Relaxed crystal structures

Sc8Co7Rh (Pm-3m), relaxed in r2SCAN:
{"group": "Pm-3m", "cell": {"a": 6.302}, "sites": [["Rh", "1a", 0, 0, 0], ["Co", "1b", 0.5, 0.5, 0.5], ["Co", "3c", 0, 0.5, 0.5], ["Co", "3d", 0.5, 0, 0], ["Sc", "8g", 0.2512, 0.2512, 0.2512]]}

Sc8Co7Rh (Pm-3m), relaxed in LDA:
{"group": "Pm-3m", "cell": {"a": 6.099}, "sites": [["Rh", "1a", 0, 0, 0], ["Co", "1b", 0.5, 0.5, 0.5], ["Co", "3c", 0, 0.5, 0.5], ["Co", "3d", 0.5, 0, 0], ["Sc", "8g", 0.2526, 0.2526, 0.2526]]}
